Relaxed structures: C2/c Y2SiO5(10-1) on P42/mnm SnO2(110)

1 cell of Y2SiO5(10-1) on 4 of SnO2(110), with [010] along [1-10]; the film is strained by +2.7% and +0.2% in the plane and −0.9% along its normal. The learned potential PET-MAD placed the film on the substrate, for up to three pairs of terminations. DFT then relaxed up to 6 Å on each side of the interface, with the rest of the substrate held and the rest of the film rigid, and the same atoms of each slab alone.

The strained slab of C2/c Y2SiO5(10-1) alone (80 O, 16 Si and 32 Y atoms), relaxed in r2SCAN+rVV10:
128
Lattice="0 6.7203 0 -12.8193 0 0 0 0 33.6" pbc="T T F"
O -6.176 0.767 7.035
O -12.584 5.011 7.026
O -9.979 6.064 7.186
O -3.57 6.43 7.185
Y -7.859 6.203 7.641
Y -1.449 6.288 7.638
Si -4.851 0.393 7.893
Si -11.26 5.377 7.889
O -1.009 1.632 7.952
O -7.422 4.137 7.953
Y -11.795 2.014 8.713
Y -5.388 3.749 8.711
O -4.367 1.711 8.778
O -10.778 4.055 8.769
O -5.495 6 8.962
O -11.904 6.484 8.964
O -9.533 1.651 9.396
O -3.125 4.116 9.391
Y -2.287 2.042 9.734
Y -8.7 3.727 9.734
O -8.4 5.996 9.848
O -1.989 6.491 9.847
O -0.069 1.921 10.54
O -6.481 3.843 10.538
Si -9.067 0.609 10.564
Si -2.657 5.157 10.559
Y -6.153 6.222 11.089
Y -12.563 6.261 11.09
O -7.735 1.194 11.314
O -1.327 4.567 11.309
O -10.311 0.243 11.525
O -3.9 5.522 11.522
O -2.607 2.167 12.03
O -9.018 3.593 12.034
O -5.17 1.235 12.271
O -11.579 4.53 12.272
Y -6.76 2.902 12.493
Y -0.354 2.859 12.495
O -12.791 0.558 12.989
Si -3.839 1.817 13.033
Si -10.249 3.949 13.035
O -6.382 5.201 12.987
Y -10.602 0.375 13.746
Y -4.188 5.388 13.741
O -10.88 2.637 13.813
O -4.454 3.129 13.81
O -3.343 0.749 14.162
O -9.747 5.021 14.159
O -8.422 0.744 14.418
O -2.006 5.013 14.419
Y -1.164 0.374 14.839
O -0.896 2.633 14.772
O -7.291 3.127 14.771
Y -7.569 5.39 14.834
Si -7.924 1.814 15.546
Si -1.515 3.945 15.549
O -11.79 0.557 15.592
O -5.38 5.209 15.59
Y -11.413 2.859 16.087
Y -5.001 2.908 16.086
O -6.595 1.243 16.313
O -0.185 4.537 16.304
O -9.168 2.178 16.515
O -2.754 3.561 16.52
O -1.447 0.224 17.086
O -7.863 5.562 17.081
O -4.02 1.158 17.29
O -10.43 4.582 17.303
Y -5.615 6.219 17.517
Y -12.021 6.263 17.515
O -11.643 1.841 18.01
O -5.233 3.918 18.011
Si -2.69 0.589 18.058
Si -9.1 5.177 18.055
Y -9.448 2.028 18.764
Y -3.044 3.735 18.768
O -3.321 5.997 18.835
O -9.715 6.489 18.833
O -2.188 1.661 19.182
O -8.603 4.109 19.184
O -7.267 1.653 19.442
O -0.864 4.104 19.44
O -6.156 5.993 19.795
O -12.551 6.487 19.794
Y -0.01 2.03 19.856
Y -6.425 3.735 19.861
Si -6.775 0.585 20.571
O -10.641 1.849 20.613
O -4.231 3.918 20.614
Si -0.365 5.174 20.568
Y -3.855 6.219 21.109
Y -10.262 6.268 21.108
O -5.446 1.177 21.326
O -11.856 4.603 21.336
O -8.005 0.236 21.575
O -1.597 5.53 21.567
O -0.297 2.162 22.073
O -6.707 3.609 22.077
O -2.874 1.211 22.276
O -9.283 4.553 22.273
Y -10.865 2.872 22.51
Y -4.454 2.9 22.512
Si -1.545 1.8 23.027
Si -7.955 3.971 23.03
O -10.539 0.482 23.072
O -4.134 5.288 23.072
O -8.62 2.639 23.746
O -2.21 3.135 23.738
Y -8.319 0.371 23.879
Y -1.909 5.403 23.874
O -1.087 0.764 24.203
O -7.497 5.011 24.203
O -11.519 2.67 24.634
O -5.105 3.1 24.638
Y -11.646 0.418 24.894
O -6.255 0.682 24.882
O -12.664 5.09 24.876
Y -5.236 5.353 24.898
O -9.606 0.795 25.664
Si -5.763 2.018 25.738
Si -12.175 3.754 25.733
O -3.193 4.978 25.66
Y -9.161 2.865 25.943
Y -2.752 2.906 25.937
O -7.033 2.748 26.421
O -0.627 3.029 26.418
O -4.441 1.663 26.608
O -10.851 4.107 26.603

The interface (176 O, 16 Si, 48 Sn and 32 Y atoms), relaxed in r2SCAN+rVV10:
272
Lattice="0 6.7203 0 -12.8193 0 0 0 0 53.76" pbc="T T F"
O -9.616 0 6.936
O -6.411 0 6.936
O -3.206 0 6.936
O -0.001 0 6.936
O -11.217 2.111 8.109
O -8.012 2.111 8.109
O -4.807 2.111 8.109
O -1.602 2.111 8.109
O -11.218 4.6 8.106
O -8.013 4.6 8.106
O -4.808 4.6 8.106
O -1.603 4.6 8.106
Sn -11.217 6.716 8.101
Sn -8.012 6.716 8.101
Sn -4.808 6.716 8.101
Sn -1.603 6.716 8.101
Sn -9.616 3.356 8.371
Sn -6.411 3.356 8.371
Sn -3.206 3.356 8.371
Sn -0.001 3.356 8.371
O -12.818 6.716 9.549
O -9.613 6.716 9.549
O -6.408 6.716 9.549
O -3.203 6.716 9.549
O -9.615 3.359 10.364
O -6.41 3.359 10.364
O -3.205 3.359 10.364
O 0 3.359 10.364
O -11.217 1.313 11.642
O -8.012 1.313 11.642
O -4.807 1.313 11.642
O -1.602 1.313 11.642
O -11.217 5.403 11.643
O -8.012 5.403 11.643
O -4.807 5.403 11.643
O -1.603 5.403 11.643
Sn -9.615 6.718 11.595
Sn -6.41 6.718 11.595
Sn -3.205 6.718 11.595
Sn 0 6.718 11.595
Sn -11.217 3.358 11.684
Sn -8.012 3.358 11.684
Sn -4.808 3.358 11.684
Sn -1.603 3.358 11.684
O -9.614 3.36 12.941
O -6.41 3.36 12.941
O -3.205 3.36 12.941
O 0 3.36 12.941
O -9.614 0 13.689
O -6.41 0 13.689
O -3.205 0 13.689
O 0 0 13.689
Sn -11.217 0 14.995
Sn -8.012 0 14.995
Sn -4.807 0 14.995
Sn -1.602 0 14.995
O -11.217 2.054 14.995
O -8.012 2.054 14.995
O -4.807 2.054 14.995
O -1.602 2.054 14.995
Sn -9.614 3.36 14.995
Sn -6.41 3.36 14.995
Sn -3.205 3.36 14.995
Sn 0 3.36 14.995
O -11.217 4.666 14.995
O -8.012 4.666 14.995
O -4.807 4.666 14.995
O -1.602 4.666 14.995
O -9.614 0 16.301
O -6.41 0 16.301
O -3.205 0 16.301
O 0 0 16.301
O -9.614 3.36 17.049
O -6.41 3.36 17.049
O -3.205 3.36 17.049
O 0 3.36 17.049
Sn -9.614 0 18.355
Sn -6.41 0 18.355
Sn -3.205 0 18.355
Sn 0 0 18.355
O -11.217 1.306 18.355
O -8.012 1.306 18.355
O -4.807 1.306 18.355
O -1.602 1.306 18.355
Sn -11.217 3.36 18.355
Sn -8.012 3.36 18.355
Sn -4.807 3.36 18.355
Sn -1.602 3.36 18.355
O -11.217 5.414 18.355
O -8.012 5.414 18.355
O -4.807 5.414 18.355
O -1.602 5.414 18.355
O -9.614 3.36 19.661
O -6.41 3.36 19.661
O -3.205 3.36 19.661
O 0 3.36 19.661
O -9.614 0 20.409
O -6.41 0 20.409
O -3.205 0 20.409
O 0 0 20.409
Sn -4.801 0.015 21.703
Sn -1.61 0.013 21.712
O -11.229 2.04 21.73
O -8.013 2.04 21.697
O -4.799 2.063 21.689
O -1.603 2.058 21.699
Sn -9.614 3.346 21.71
Sn -6.413 3.354 21.707
Sn -3.204 3.376 21.71
Sn -0.003 3.368 21.707
O -11.208 4.659 21.689
O -8.013 4.664 21.699
O -4.819 4.682 21.729
O -1.604 4.682 21.696
Sn -11.211 6.707 21.703
Sn -8.019 6.709 21.712
O -6.405 0.058 23.01
O -12.815 6.664 23.01
O -3.213 0.01 23.056
O -9.623 6.712 23.056
O -9.607 3.312 23.741
O -6.421 3.328 23.743
O -3.197 3.413 23.741
O -0.011 3.397 23.743
O -1.501 1.336 24.888
O -7.911 5.39 24.89
Sn -6.411 0.085 25.027
Sn -0.001 6.641 25.026
Sn -3.215 0.285 25.117
O -4.883 1.444 25.067
Sn -11.233 3.208 25.069
Sn -8.003 3.342 25.106
Sn -1.594 3.384 25.107
Sn -4.823 3.518 25.069
O -11.293 5.282 25.067
Sn -9.625 6.441 25.117
O -11.195 1.1 25.283
O -4.785 5.626 25.284
O -8.057 1.215 25.36
O -1.648 5.511 25.361
O -12.803 3.142 26.34
O -9.653 3.139 26.293
O -6.394 3.585 26.34
O -3.244 3.587 26.293
O -2.938 0.719 27.125
O -9.351 6.009 27.125
Y -8.834 1.414 27.891
Y -2.423 5.314 27.891
O -6.718 1.347 28.062
O -0.307 5.381 28.062
Si -2.565 1.761 28.433
O -2.075 3.317 28.442
O -8.486 3.412 28.442
Si -8.977 4.967 28.433
Y -12.646 3.253 28.677
Y -6.238 3.476 28.676
O -1.061 1.258 28.869
O -7.473 5.472 28.868
O -3.937 1.777 29.279
O -10.348 4.952 29.28
O -11.107 1.615 29.532
O -4.698 5.114 29.531
Y -6.395 0.295 29.965
O -8.688 0.759 29.987
O -2.279 5.975 29.985
Y -12.803 6.433 29.965
O -6.262 2.499 30.636
O -12.671 4.228 30.639
Si -10.082 1.089 30.719
Si -3.672 5.642 30.717
Y -4.097 2.481 31.414
Y -10.504 4.251 31.418
O -4.447 0.162 31.457
O -10.854 6.568 31.459
O -9.774 2.194 31.862
O -3.361 4.536 31.858
O -1.96 2.167 32.098
O -8.359 4.558 32.089
O -7.2 0.247 32.407
O -0.783 6.482 32.41
Y -7.507 2.482 32.477
Y -1.097 4.243 32.481
Si -1.441 1.067 33.185
O -5.307 2.332 33.227
O -11.716 4.4 33.228
Si -7.85 5.657 33.182
Y -4.928 0.031 33.722
Y -11.34 6.702 33.723
O -0.112 1.66 33.94
O -6.522 5.086 33.95
O -2.68 0.683 34.156
O -9.095 6.021 34.152
O -7.79 2.685 34.718
O -1.373 4.067 34.723
O -10.356 1.705 34.939
O -3.946 5.001 34.927
Y -5.542 3.341 35.153
Y -11.948 3.385 35.151
O -5.159 1.041 35.647
O -11.569 5.684 35.646
Si -9.026 2.3 35.692
Si -2.617 4.432 35.694
Y -2.97 0.857 36.404
Y -9.375 5.871 36.4
O -3.247 3.119 36.471
O -9.642 3.612 36.469
O -8.53 1.232 36.82
O -2.115 5.504 36.818
O -0.79 1.227 37.076
O -7.193 5.496 37.078
O -6.083 3.116 37.431
O -12.478 3.61 37.43
Y -6.351 0.857 37.497
Y -12.756 5.873 37.493
Si -0.292 2.297 38.204
Si -6.702 4.428 38.207
O -10.567 5.692 38.249
O -4.157 1.04 38.251
Y -3.781 3.341 38.745
Y -10.189 3.391 38.745
O -11.783 1.726 38.972
O -5.373 5.02 38.963
O -1.536 2.66 39.174
O -7.941 4.043 39.178
O -6.634 0.707 39.745
O -0.231 6.045 39.74
O -9.207 1.641 39.949
O -2.798 5.065 39.962
Y -4.389 0.025 40.174
Y -10.802 6.702 40.176
Si -7.878 1.071 40.716
O -4.011 2.324 40.668
O -10.42 4.401 40.67
Si -1.468 5.66 40.714
Y -1.816 2.51 41.422
Y -8.231 4.218 41.427
O -2.083 0.252 41.491
O -8.508 6.479 41.494
O -7.38 2.147 41.826
O -0.958 4.582 41.816
O -12.451 2.189 42.142
O -6.04 4.538 42.136
O -4.886 0.189 42.456
O -11.299 6.535 42.457
Y -5.226 2.46 42.565
Y -11.636 4.265 42.568
Si -11.973 1.094 43.245
Si -5.561 5.629 43.243
O -3.031 2.307 43.258
O -9.442 4.419 43.261
Y -9.087 0.071 43.783
Y -2.675 6.656 43.783
O -0.428 0.644 44.129
O -10.734 1.664 44.141
O -4.322 5.058 44.139
O -6.837 6.078 44.126
O -8.091 1.846 44.793
O -5.443 2.563 44.842
O -11.852 4.163 44.847
O -1.68 4.879 44.787
Y -3.167 3.162 45.175
Y -9.576 3.565 45.178
O -2.727 1.003 45.688
Si -6.788 2.239 45.743
Si -0.381 4.487 45.743
O -9.138 5.723 45.689
Y -0.725 0.925 46.258
Y -7.136 5.804 46.258
O -0.966 3.092 46.397
O -7.372 3.636 46.397
O -6.507 1.058 46.799
O -0.102 5.668 46.801

The strained slab of C2/c Y2SiO5(10-1) alone (80 O, 16 Si and 32 Y atoms), relaxed in r2SCAN+rVV10:
128
Lattice="0 6.7203 0 -12.8193 0 0 0 0 33.6" pbc="T T F"
O -2.795 1.056 6.947
O -9.21 5.671 6.947
O -8.366 3.092 7.346
O -1.95 3.634 7.346
Y -8.582 0.923 7.497
Y -2.167 5.804 7.495
Si -2.526 2.239 8.007
Si -8.938 4.488 8.007
O -6.584 1.008 8.071
O -0.171 5.72 8.073
Y -6.149 3.158 8.579
Y -12.557 3.568 8.583
O -3.873 2.556 8.905
O -10.282 4.173 8.91
O -7.63 4.882 8.949
O -1.221 1.847 8.955
O -8.878 0.652 9.629
O -11.395 1.669 9.601
O -4.986 5.056 9.605
O -2.469 6.078 9.627
Y -0.227 0.071 9.975
Y -6.638 6.655 9.974
Si -10.161 1.099 10.507
O -6.287 2.302 10.493
O -12.696 4.425 10.496
Si -3.751 5.631 10.506
Y -4.089 2.467 11.187
Y -10.497 4.266 11.191
O -4.431 0.193 11.284
O -10.84 6.537 11.287
O -9.687 2.188 11.617
O -3.273 4.543 11.615
O -1.945 2.149 11.93
O -8.343 4.578 11.921
O -7.23 0.248 12.254
Y -7.494 2.5 12.327
Y -1.084 4.227 12.331
O -0.811 6.483 12.257
Si -1.439 1.068 13.035
Si -7.848 5.658 13.032
O -5.304 2.332 13.077
O -11.714 4.401 13.079
Y -4.925 0.032 13.572
Y -11.337 6.702 13.573
O -0.109 1.661 13.79
O -6.519 5.087 13.8
O -2.678 0.684 14.006
O -9.092 6.021 14.002
O -7.787 2.686 14.568
O -1.371 4.068 14.573
O -10.354 1.705 14.79
O -3.944 5.002 14.777
Y -5.539 3.342 15.004
Y -11.945 3.386 15.002
O -5.157 1.042 15.498
Si -9.024 2.301 15.542
Si -2.614 4.432 15.544
O -11.567 5.685 15.496
Y -2.968 0.858 16.255
O -3.245 3.12 16.322
O -9.639 3.613 16.319
Y -9.372 5.871 16.25
O -8.527 1.233 16.671
O -2.112 5.505 16.668
O -0.788 1.228 16.927
O -7.191 5.497 16.928
Y -6.349 0.858 17.348
O -6.08 3.116 17.281
O -12.475 3.611 17.28
Y -12.753 5.874 17.343
O -4.155 1.041 18.101
Si -0.289 2.298 18.055
Si -6.699 4.428 18.057
O -10.565 5.692 18.099
Y -3.779 3.342 18.596
Y -10.186 3.392 18.595
O -11.78 1.727 18.822
O -5.37 5.021 18.813
O -1.534 2.661 19.024
O -7.939 4.044 19.029
O -6.632 0.708 19.595
O -0.228 6.046 19.59
O -9.204 1.642 19.799
O -2.795 5.066 19.812
Y -4.387 0.026 20.024
Y -10.8 6.702 20.026
O -4.008 2.325 20.519
O -10.417 4.402 20.52
Si -7.875 1.072 20.567
Si -1.465 5.661 20.564
O -2.081 0.252 21.342
Y -1.814 2.511 21.273
Y -8.228 4.218 21.277
O -8.506 6.48 21.344
O -7.377 2.148 21.676
O -0.956 4.583 21.667
O -12.448 2.189 21.993
O -6.038 4.539 21.986
O -4.884 0.19 22.306
O -11.297 6.536 22.307
Y -5.223 2.461 22.415
Y -11.633 4.266 22.419
Si -11.97 1.095 23.095
O -3.028 2.308 23.108
O -9.439 4.42 23.111
Si -5.558 5.63 23.093
Y -9.084 0.072 23.634
Y -2.673 6.657 23.633
O -0.426 0.645 23.979
O -10.732 1.664 23.991
O -4.32 5.059 23.989
O -6.834 6.079 23.976
O -8.089 1.847 24.643
O -1.677 4.88 24.638
O -5.44 2.564 24.692
O -11.849 4.163 24.697
Y -3.165 3.163 25.026
Y -9.574 3.566 25.029
O -2.724 1.003 25.538
O -9.135 5.723 25.539
Si -6.786 2.24 25.593
Si -0.378 4.488 25.593
Y -0.723 0.926 26.108
Y -7.133 5.805 26.108
O -0.964 3.092 26.247
O -7.37 3.637 26.247
O -6.505 1.059 26.649
O -0.1 5.669 26.651
